Relaxed point defects in Pb5ZrTi4O15 (Cmm2)

Each is one defect in a periodic cell, named by the atoms that it adds and removes. Nearby atoms may have rearranged, and its site needn't be the most stable one. Unless it was free, the lattice is the bulk crystal's, which may come from another functional.

One interstitial H atom (HO30Pb10Ti8Zr2, net moment 0.3 μB), relaxed in r2SCAN with the lattice free:
51
Lattice="5.5668 0.0106 4.2779 -5.5673 0.0083 4.278 13.9149 -13.9777 -0.0249" pbc="T T T"
O 12.585 -12.477 1.496
O 9.749 -9.747 1.5
O 6.955 -6.995 1.508
O 4.15 -4.238 1.478
O 1.341 -1.541 1.545
O 8.347 -11.175 3.606
O 2.794 -5.607 3.648
O 5.564 -2.875 3.551
O 13.913 -11.08 3.69
O 5.563 -8.359 3.662
O 11.129 -8.361 3.651
O 8.332 -5.609 3.653
O 11.081 -13.946 3.774
O 16.741 -13.942 3.775
O -0.003 -2.904 3.76
H 5.551 -1.938 3.783
Pb 8.348 -13.521 4.113
Pb 13.914 -13.873 4.212
Pb 5.552 -11.065 4.232
Pb 11.137 -11.056 4.234
Pb 2.786 -8.31 4.236
Pb 8.338 -8.329 4.241
Pb 11.126 -5.696 4.208
Pb 2.871 -2.903 4.223
Pb 8.251 -2.896 4.223
Pb 5.564 -5.633 4.263
O 12.576 -12.502 5.748
O 15.25 -12.501 5.747
O -1.342 -1.46 5.733
O 1.337 -1.46 5.731
O 9.673 -12.469 5.776
O 6.951 -9.736 5.786
O 9.74 -9.737 5.789
O 12.51 -9.739 5.783
O 4.175 -6.982 5.793
O 6.953 -6.986 5.786
O 9.735 -6.988 5.781
O 1.41 -4.228 5.76
O 4.188 -4.228 5.791
O 6.937 -4.229 5.79
Ti -0.003 -2.869 5.825
O 4.223 -1.529 5.82
Ti 13.91 -11.081 6.091
Zr -2.811 -0.025 6.095
Zr 2.808 -0.023 6.094
Ti 8.347 -11.045 6.209
Ti 5.56 -8.348 6.163
Ti 11.131 -8.343 6.176
Ti 2.772 -5.6 6.166
Ti 8.353 -5.599 6.159
Ti 5.563 -2.855 6.254

One O vacancy (O59Pb20Ti16Zr4, charge +2), relaxed in HSE06:
99
Lattice="-5.5264 0 -8.7613 5.5264 0 -8.7613 -2.7632 -13.8224 0" pbc="T T T"
O -1.371 -9.634 -15.992
O -1.381 -6.911 -15.966
O -1.398 -4.187 -16.016
Ti -2.777 -10.994 -15.536
Ti -0.018 -2.827 -15.535
O -2.767 -10.934 -13.803
O 0.002 -8.302 -13.808
O -2.769 -5.499 -13.823
O -0.011 -2.882 -13.801
Pb 0.003 -10.92 -13.173
Pb -2.767 -2.931 -13.167
Pb -2.756 -8.284 -13.146
Pb 0.004 -5.542 -13.148
Pb 0.042 -0.001 -13.13
O -4.131 -12.409 -11.655
O -1.37 -1.412 -11.658
O -1.454 -12.381 -11.643
O -4.163 -9.644 -11.63
O -1.373 -9.643 -11.608
O 1.378 -9.645 -11.606
O -4.145 -6.912 -11.579
O -1.378 -6.906 -11.578
O 1.381 -6.912 -11.582
O -4.128 -4.179 -11.63
O -1.41 -4.173 -11.63
O 1.384 -4.178 -11.606
O 1.306 -1.44 -11.642
Zr 2.763 0 -11.317
Ti -2.78 -11.006 -11.208
Ti -5.527 -8.256 -11.172
Ti 0.002 -8.266 -11.186
Ti -2.764 -5.566 -11.172
Ti 2.76 -5.557 -11.186
Ti -0.022 -2.816 -11.21
Zr -2.764 0 -11.057
O -2.774 -11.011 -9.475
O 2.783 -11.012 -9.475
O -5.516 -2.812 -9.475
O -0.021 -2.811 -9.476
O -5.523 -8.306 -9.435
O 0.002 -8.326 -9.441
O -2.768 -5.516 -9.435
O 2.76 -5.498 -9.441
O 2.763 0 -9.291
O -2.763 0 -9.128
Pb 0.002 -10.815 -8.828
Pb -2.782 -8.281 -8.766
Pb 2.784 -8.283 -8.769
Pb -5.509 -5.542 -8.766
Pb -0.022 -5.54 -8.769
Pb 2.76 -3.007 -8.827
Pb -5.523 -10.921 -8.737
Pb -2.767 -2.902 -8.737
Pb -5.397 0 -8.72
Pb -0.132 0 -8.72
O -1.366 -9.636 -7.255
O 1.375 -9.632 -7.259
O 1.387 -4.191 -7.259
Zr 2.763 0 -7.334
O -6.963 -12.369 -7.179
O -4.09 -12.369 -7.18
O -4.15 -9.635 -7.227
O -4.145 -6.912 -7.206
O -1.383 -6.912 -7.205
O 1.381 -6.912 -7.211
O -4.141 -4.188 -7.227
O -1.394 -4.188 -7.231
O -4.201 -1.453 -7.18
O -1.327 -1.454 -7.179
O -1.432 -12.377 -7.139
O 1.431 -12.375 -7.139
O 1.332 -1.448 -7.139
O 4.194 -1.445 -7.141
Ti -2.747 -10.996 -6.773
Ti -5.525 -8.262 -6.786
Ti 0.001 -8.253 -6.799
Ti -2.766 -5.56 -6.786
Ti 2.761 -5.57 -6.799
Ti 0.012 -2.829 -6.775
Zr -2.764 0 -6.77
O 0.005 -8.324 -5.062
O -2.754 -10.942 -5.04
O -2.766 -5.521 -5.046
O 0.002 -2.889 -5.042
O -2.763 0 -4.804
Pb 0.004 -10.892 -4.405
Pb -2.768 -8.281 -4.387
Pb -0.008 -5.538 -4.385
Pb -2.767 -2.903 -4.411
Pb -0.043 0.001 -4.369
O -4.07 -12.383 -2.881
O -1.394 -12.411 -2.896
O -1.355 -9.65 -2.868
O -1.31 -1.443 -2.882
O 1.366 -1.414 -2.893
O -1.386 -6.917 -2.817
O -1.392 -4.18 -2.847
Ti -2.742 -11.007 -2.448
Ti 0.016 -2.817 -2.447

One O vacancy (O59Pb20Ti16Zr4, charge +1, atomic moments summing to 0.4 μB), loosely relaxed in HSE06:
99
Lattice="-5.5264 0 -8.7613 5.5264 0 -8.7613 -2.7632 -13.8224 0" pbc="T T T"
O -1.369 -9.635 -15.99
O -1.38 -6.912 -15.974
O -1.396 -4.189 -16.011
Ti -2.768 -10.99 -15.55
Ti -0.01 -2.832 -15.55
O -2.78 -10.969 -13.813
O 0.003 -8.293 -13.812
O -2.768 -5.515 -13.827
O -0.024 -2.852 -13.813
Pb -0.006 -5.533 -13.15
Pb -2.767 -2.837 -13.171
Pb 0.002 -10.954 -13.149
Pb -2.766 -8.283 -13.148
Pb -0.038 -0.001 -13.137
O -4.113 -12.39 -11.606
O -1.444 -12.369 -11.609
O -4.156 -9.644 -11.629
O -1.372 -9.639 -11.615
O 1.378 -9.64 -11.614
O -4.145 -6.911 -11.599
O -1.38 -6.905 -11.594
O 1.382 -6.911 -11.594
O -4.134 -4.177 -11.629
O -1.402 -4.174 -11.628
O 1.385 -4.181 -11.615
O 1.317 -1.452 -11.61
O -1.352 -1.429 -11.607
Zr 2.763 0 -11.261
Ti -2.767 -10.994 -11.19
Ti -5.523 -8.275 -11.188
Ti 0 -8.26 -11.195
Ti 2.763 -5.561 -11.195
Ti -2.766 -5.546 -11.187
Ti -0.009 -2.827 -11.191
Zr -2.763 0 -11.083
O -2.769 -10.985 -9.454
O 2.776 -10.985 -9.454
O 0.001 -8.311 -9.453
O 2.762 -5.51 -9.453
O -5.521 -2.837 -9.454
O -0.012 -2.837 -9.454
O -5.521 -8.31 -9.449
O -2.769 -5.511 -9.449
O -2.763 0.001 -9.152
O 2.763 0 -9.241
Pb 0.003 -10.86 -8.815
Pb -2.774 -8.276 -8.773
Pb 2.777 -8.279 -8.773
Pb -5.516 -5.545 -8.773
Pb -0.014 -5.542 -8.773
Pb 2.761 -2.962 -8.816
Pb -5.522 -10.937 -8.74
Pb -2.767 -2.884 -8.74
Pb -5.433 0.001 -8.737
Pb -0.093 0 -8.738
O 1.376 -9.631 -7.251
O 1.387 -4.19 -7.251
O -6.961 -12.368 -7.187
O -4.09 -12.367 -7.187
O -1.438 -12.364 -7.198
O 1.439 -12.363 -7.198
O -4.149 -9.632 -7.227
O -1.367 -9.633 -7.25
O -4.145 -6.911 -7.212
O -1.383 -6.909 -7.212
O 1.382 -6.911 -7.22
O -4.14 -4.189 -7.227
O -1.394 -4.187 -7.229
O -4.199 -1.454 -7.187
O -1.328 -1.454 -7.187
O 1.325 -1.458 -7.197
O 4.201 -1.458 -7.197
Zr 2.764 0 -7.173
Ti -2.753 -10.99 -6.789
Ti -5.525 -8.262 -6.786
Ti 0.002 -8.258 -6.8
Ti -2.764 -5.56 -6.786
Ti 2.761 -5.563 -6.8
Ti 0.005 -2.831 -6.788
Zr -2.763 0 -6.767
O -2.739 -10.97 -5.052
O 0.005 -8.306 -5.066
O -2.766 -5.528 -5.05
O 0.017 -2.853 -5.052
O -2.763 0.001 -4.805
Pb -2.726 -13.821 -4.375
Pb 0.004 -10.984 -4.41
Pb -2.757 -8.288 -4.389
Pb 0.003 -5.539 -4.386
Pb -2.765 -2.867 -4.387
O -1.361 -9.648 -2.867
O -1.391 -4.182 -2.853
O -4.08 -12.369 -2.848
O -1.411 -12.392 -2.845
O -1.384 -6.916 -2.833
O -1.319 -1.453 -2.848
O 1.35 -1.431 -2.844
Ti -2.754 -10.994 -2.429
Ti 0.004 -2.827 -2.429

One O vacancy (O59Pb20Ti16Zr4), loosely relaxed in HSE06:
99
Lattice="-5.5264 0 -8.7613 5.5264 0 -8.7613 -2.7632 -13.8224 0" pbc="T T T"
O -1.37 -9.638 -15.983
O -1.379 -6.914 -15.986
O -1.396 -4.189 -16.01
Ti -2.766 -10.99 -15.559
Ti -0.007 -2.834 -15.562
O -2.805 -11.003 -13.821
O 0.002 -8.28 -13.816
O -2.768 -5.546 -13.835
O -0.048 -2.825 -13.824
Pb -2.767 -2.706 -13.205
Pb -0.179 -0.002 -13.186
Pb 0.001 -10.991 -13.125
Pb -2.781 -8.277 -13.14
Pb -0.022 -5.525 -13.145
O -4.105 -12.379 -11.563
O -1.434 -12.344 -11.58
O -4.144 -9.638 -11.611
O -1.371 -9.634 -11.618
O 1.378 -9.633 -11.621
O -4.145 -6.911 -11.612
O -1.382 -6.906 -11.606
O 1.382 -6.911 -11.606
O -4.146 -4.184 -11.612
O -1.389 -4.183 -11.613
O 1.385 -4.188 -11.621
O 1.327 -1.476 -11.582
O -1.344 -1.442 -11.564
Zr 2.763 0 -11.261
Ti -2.756 -10.99 -11.173
Ti -5.52 -8.303 -11.195
Ti -0.004 -8.256 -11.206
Ti 2.767 -5.566 -11.206
Ti -2.77 -5.518 -11.195
Ti 0.002 -2.832 -11.175
Zr -2.763 0 -11.094
O -5.518 -8.315 -9.453
O 0 -8.301 -9.464
O -2.771 -5.506 -9.453
O 2.763 -5.52 -9.463
O -2.765 -10.968 -9.433
O 2.769 -10.97 -9.434
O -5.525 -2.853 -9.432
O -0.006 -2.852 -9.434
O -2.763 0.001 -9.155
O 2.764 0.001 -9.243
Pb 0.004 -10.899 -8.821
Pb -2.772 -8.272 -8.781
Pb 2.775 -8.279 -8.778
Pb -5.518 -5.549 -8.781
Pb -0.011 -5.542 -8.778
Pb 2.76 -2.923 -8.822
Pb -5.463 0 -8.756
Pb -0.062 0 -8.756
Pb -5.523 -10.946 -8.74
Pb -2.767 -2.874 -8.74
O -6.964 -12.368 -7.194
O -4.088 -12.366 -7.194
O -1.435 -12.363 -7.228
O 1.436 -12.364 -7.228
O -4.147 -9.632 -7.221
O -1.368 -9.633 -7.249
O 1.375 -9.634 -7.247
O -4.145 -6.911 -7.22
O -1.384 -6.907 -7.225
O 1.382 -6.911 -7.236
O -4.142 -4.189 -7.221
O -1.393 -4.184 -7.221
O 1.388 -4.188 -7.247
O -4.201 -1.456 -7.194
O -1.326 -1.453 -7.194
O 1.327 -1.458 -7.229
O 4.198 -1.458 -7.228
Zr 2.763 0 -7.071
Ti -2.756 -10.988 -6.8
Ti -5.526 -8.261 -6.786
Ti 0.002 -8.262 -6.805
Ti -2.763 -5.56 -6.786
Ti 2.761 -5.559 -6.805
Ti 0.003 -2.831 -6.798
Zr -2.763 0 -6.764
O -2.715 -10.997 -5.062
O 0.005 -8.276 -5.074
O -2.765 -5.541 -5.055
O 0.042 -2.818 -5.06
O -2.764 0.001 -4.812
Pb -2.582 -13.82 -4.425
Pb 0.004 -11.115 -4.444
Pb -2.741 -8.296 -4.384
Pb 0.018 -5.545 -4.378
Pb -2.763 -2.831 -4.364
O -1.374 -9.639 -2.851
O -1.392 -4.187 -2.858
O -1.419 -12.38 -2.803
O -4.09 -12.345 -2.82
O -1.381 -6.915 -2.844
O -1.33 -1.477 -2.818
O 1.342 -1.442 -2.801
Ti -2.765 -10.989 -2.413
Ti -0.007 -2.832 -2.412
